Relaxed structures: Fm-3m Rb2S(110) on Cmc21 Rb2S3(100)

2 cells of Rb2S(110) on 1 of Rb2S3(100), with [001] along [001]; the film is strained by −1.0% and −5.0% in the plane and +3.1% along its normal. The learned potential PET-MAD placed the film on the substrate, for up to three pairs of terminations. DFT then relaxed up to 6 Å on each side of the interface, with the rest of the substrate held and the rest of the film rigid, and the same atoms of each slab alone.

The interface (48 Rb and 44 S atoms), relaxed in r2SCAN+rVV10:
92
Lattice="7.6384 0 0 0 10.3684 0 0 0 51.2" pbc="T T F"
S 6.469 3.045 6.762
S 2.652 7.331 6.761
Rb 1.786 4.271 8.072
Rb 5.609 6.092 8.075
S 1.473 7.5 8.447
S 5.302 2.86 8.454
Rb 0.042 0.663 8.594
Rb 3.852 9.7 8.601
S 6.441 3.512 10.086
S 2.61 6.855 10.083
S 2.586 1.789 10.414
S 6.401 8.586 10.412
Rb 5.507 1.085 12.11
S 1.402 2.134 12.11
Rb 3.799 4.443 12.11
Rb 7.618 5.926 12.11
S 5.221 8.234 12.11
Rb 1.688 9.284 12.11
S 2.567 1.681 13.78
S 6.386 8.688 13.78
S 6.386 3.503 14.171
S 2.567 6.865 14.171
Rb 7.618 0.741 15.841
S 5.221 3.05 15.841
Rb 1.688 4.1 15.841
Rb 5.507 6.269 15.841
S 1.402 7.318 15.841
Rb 3.799 9.627 15.841
S 6.386 3.503 17.511
S 2.567 6.865 17.511
S 2.567 1.681 17.903
S 6.386 8.688 17.903
S 1.363 2.16 19.547
Rb 3.791 4.423 19.51
Rb 0 5.94 19.487
Rb 1.662 9.312 19.546
Rb 5.581 1.087 19.628
S 5.249 8.22 19.604
S 2.511 1.706 21.242
S 6.478 8.584 21.274
S 6.443 3.656 21.401
S 2.629 6.867 21.553
Rb 3.852 9.676 22.928
S 5.456 2.777 23.013
Rb 1.735 4.179 23.245
S 1.52 7.423 23.227
Rb 5.662 6.094 23.511
Rb 7.466 0.226 24.093
S 6.54 3.271 24.722
S 2.788 7.181 24.86
S 6.668 10.315 27.307
Rb 4.752 2.65 27.395
Rb 0.839 2.682 27.481
Rb 0.913 7.684 27.534
Rb 4.685 7.739 27.5
S 6.609 5.213 27.827
Rb 4.839 0.018 30.229
S 2.808 2.55 30.214
Rb 0.825 10.358 30.234
S 2.84 7.836 30.299
Rb 0.902 5.202 30.404
Rb 4.733 5.181 30.406
S 6.647 0.004 33.104
Rb 0.974 2.599 33.102
Rb 4.68 2.598 33.102
S 6.647 5.188 33.104
Rb 0.974 7.783 33.102
Rb 4.68 7.782 33.102
Rb 0.861 0.006 35.915
Rb 4.794 0.007 35.915
S 2.828 2.596 35.917
Rb 0.861 5.19 35.915
Rb 4.794 5.191 35.915
S 2.828 7.781 35.917
S 6.647 0.004 38.731
Rb 0.974 2.599 38.728
Rb 4.68 2.598 38.728
S 6.647 5.188 38.731
Rb 0.974 7.783 38.728
Rb 4.68 7.782 38.728
Rb 0.863 0.007 41.498
Rb 4.787 0.006 41.495
Rb 0.863 5.191 41.498
Rb 4.787 5.19 41.495
S 2.823 2.599 41.646
S 2.823 7.783 41.646
S 6.637 0.009 44.172
S 6.637 5.194 44.172
Rb 0.877 2.601 44.418
Rb 4.764 2.604 44.429
Rb 0.877 7.785 44.418
Rb 4.764 7.788 44.429

The strained slab of Fm-3m Rb2S(110) alone (28 Rb and 14 S atoms), relaxed in r2SCAN+rVV10:
42
Lattice="7.6384 0 0 0 10.3684 0 0 0 30.24" pbc="T T F"
Rb 0.89 2.607 6.614
Rb 4.777 2.61 6.608
Rb 0.89 7.792 6.614
Rb 4.777 7.794 6.608
S 6.651 0.016 6.865
S 6.651 5.2 6.865
S 2.837 2.606 9.391
S 2.837 7.79 9.391
Rb 0.877 0.013 9.536
Rb 4.801 0.013 9.541
Rb 0.877 5.197 9.536
Rb 4.801 5.197 9.541
S 6.662 0.01 12.307
Rb 0.99 2.605 12.305
Rb 4.695 2.604 12.305
S 6.662 5.194 12.307
Rb 0.99 7.789 12.305
Rb 4.695 7.788 12.305
Rb 0.876 0.012 15.118
Rb 4.809 0.013 15.118
S 2.843 2.602 15.121
Rb 0.876 5.196 15.118
Rb 4.809 5.197 15.118
S 2.843 7.786 15.121
S 6.662 0.01 17.934
Rb 0.99 2.605 17.932
Rb 4.695 2.604 17.931
S 6.662 5.194 17.934
Rb 0.99 7.789 17.932
Rb 4.695 7.788 17.931
Rb 0.878 0.012 20.701
Rb 4.802 0.012 20.698
Rb 0.878 5.197 20.701
Rb 4.802 5.196 20.698
S 2.838 2.605 20.849
S 2.838 7.789 20.849
S 6.652 0.015 23.375
S 6.652 5.199 23.375
Rb 0.892 2.607 23.621
Rb 4.779 2.61 23.632
Rb 0.892 7.791 23.621
Rb 4.779 7.794 23.632
